Computed properties of BaAu4ZnIn (I-4m2)

BaAu4ZnIn was derived from SrAu4ZnIn (I-4m2; itself a constructed crystal) by replacing Sr by Ba.

Structure relaxed by PBEsol in our DFT code. Relaxed separately: the hybrid HSE06 (our DFT code), the machine-learned potential SevenNet-l3i5 and r2SCAN (our DFT code).

Computing times, on virtual CPUs of a shared AMD EPYC server
Method | k-points | One run
PBEsol (our DFT code) | 8×8×8 | 60 s on 1 CPU
r2SCAN (our DFT code) | 8×8×8 | 85 s on 1 CPU
HISS (our DFT code) | 7×7×7 | 68 s on 8 CPUs
HSE06 (our DFT code) | 7×7×7 | 63 s on 8 CPUs
SevenNet-l3i5 | n/a | under 1 s on 1 CPU
One run is the wall time to compute the 7-atom cell from scratch, at fixed geometry with those k-points, plus any analysis of its bands, orbitals and charges, which differs between methods.

A machine-learned potential finds that this structure, once disturbed, distorts and gains at least 24 meV per atom. HSE06 tends to make a metal's bands too wide and its moments too large, so a GGA is often nearer to measurement. The density of states is a broadened average over interpolated bands, and can be 20% or more from the value at the Fermi level itself.

Tetragonal, I-4m2 (No. 119), with a = 7.174 Å, c = 5.577 Å
Zn 2d (1/2, 0, 1/4)
Ba 2a (0, 0, 0)
In 2c (0, 1/2, 1/4)
Au 8g (0.306, 0.306, 0)

Property | Method and value
Formation energy (eV/atom) | PBEsol gives −0.414, HSE06 gives −0.427, SevenNet-l3i5 gives −0.426, r2SCAN gives −0.460
Volume per atom (Å³) | PBEsol gives 20.50, HSE06 gives 21.40, SevenNet-l3i5 gives 22.15, r2SCAN gives 21.25
Bulk modulus (GPa) | PBEsol gives 88, HSE06 gives 75
Density of states at E_F (states/eV per atom) | PBEsol gives 0.37, HSE06 gives 0.32, r2SCAN gives 0.34
Shear modulus (GPa) | PBEsol gives 25, HSE06 gives 21
Debye temperature from elasticity (K) | PBEsol gives 173, HSE06 gives 159
Highest phonon at Γ (cm⁻¹) | PBEsol gives 182, HSE06 gives 174, SevenNet-l3i5 gives 166

It has no band gap in PBEsol. It has none in HISS or HSE06 either. GAM in the program VASP disagrees on the formation energy, giving −0.264 eV/atom.

At 0 K, PBEsol finds a vibration that is very soft or unstable.